Relaxed crystal structures

TaNbS (P4/nmm), relaxed in r2SCAN:
{"group": "P4/nmm", "origin": 2, "cell": {"a": 3.33, "c": 9.358}, "sites": [["Ta", "2c", 0.25, 0.25, 0.0838], ["Nb", "2c", 0.25, 0.25, 0.7306], ["S", "2c", 0.25, 0.25, 0.3689]]}

TaNbS (P4/nmm), relaxed in r2SCAN+rVV10:
{"group": "P4/nmm", "origin": 2, "cell": {"a": 3.32, "c": 9.34}, "sites": [["Nb", "2c", 0.25, 0.25, 0.0816], ["Ta", "2c", 0.25, 0.25, 0.7359], ["S", "2c", 0.25, 0.25, 0.368]]}

Nb2S (P4/nmm), relaxed in r2SCAN+rVV10:
{"group": "P4/nmm", "origin": 2, "cell": {"a": 3.337, "c": 9.25}, "sites": [["Nb", "2c", 0.25, 0.25, 0.0832], ["Nb", "2c", 0.25, 0.25, 0.729], ["S", "2c", 0.25, 0.25, 0.3704]]}

NbWS (P4/nmm), relaxed in r2SCAN+rVV10:
{"group": "P4/nmm", "origin": 2, "cell": {"a": 3.274, "c": 9.205}, "sites": [["W", "2c", 0.25, 0.25, 0.0765], ["Nb", "2c", 0.25, 0.25, 0.7385], ["S", "2c", 0.25, 0.25, 0.3653]]}

NbBS (P-3m1), relaxed in r2SCAN:
{"group": "P-3m1", "cell": {"a": 3.209, "c": 9.856}, "sites": [["Nb", "2c", 0, 0, 0.1609], ["B", "2d", "1/3", "2/3", -0.0007], ["S", "2d", "1/3", "2/3", 0.3265]]}

NbBS (P-3m1), relaxed in r2SCAN+rVV10:
{"group": "P-3m1", "cell": {"a": 3.202, "c": 9.526}, "sites": [["Nb", "2c", 0, 0, 0.1665], ["B", "2d", "1/3", "2/3", -0.0007], ["S", "2d", "1/3", "2/3", 0.3379]]}

TaNb3S2 (P4mm), relaxed in r2SCAN+rVV10:
{"group": "P4mm", "cell": {"a": 3.33, "c": 9.208}, "sites": [["Ta", "1a", 0, 0, 0.085], ["Nb", "1b", 0.5, 0.5, 0.2748], ["S", "1a", 0, 0, 0.3747], ["Nb", "1b", 0.5, 0.5, 0.916], ["Nb", "1a", 0, 0, 0.7278], ["S", "1b", 0.5, 0.5, 0.6282]]}

NbBS (P63/mmc), relaxed in r2SCAN+rVV10:
{"group": "P6_3/mmc", "cell": {"a": 3.192, "c": 19.08}, "sites": [["Nb", "4f", "1/3", "2/3", 0.1663], ["B", "2b", 0, 0, 0.25], ["B", "2d", "1/3", "2/3", 0.75], ["S", "4f", "1/3", "2/3", 0.5807]]}

NbBS (P-6m2), relaxed in r2SCAN+rVV10:
{"group": "P-6m2", "cell": {"a": 3.192, "c": 10.064}, "sites": [["Nb", "2g", 0, 0, 0.1587], ["B", "1c", "1/3", "2/3", 0], ["B", "1e", "2/3", "1/3", 0], ["S", "2h", "1/3", "2/3", 0.321]]}

NbBS (R3m), relaxed in r2SCAN+rVV10:
{"group": "R3m", "cell": {"a": 3.193, "c": 28.486}, "sites": [["Nb", "3a", 0, 0, 0.0558], ["Nb", "3a", 0, 0, 0.9437], ["B", "3a", 0, 0, 0.3331], ["B", "3a", 0, 0, 0.6664], ["S", "3a", 0, 0, 0.2197], ["S", "3a", 0, 0, 0.4464]]}
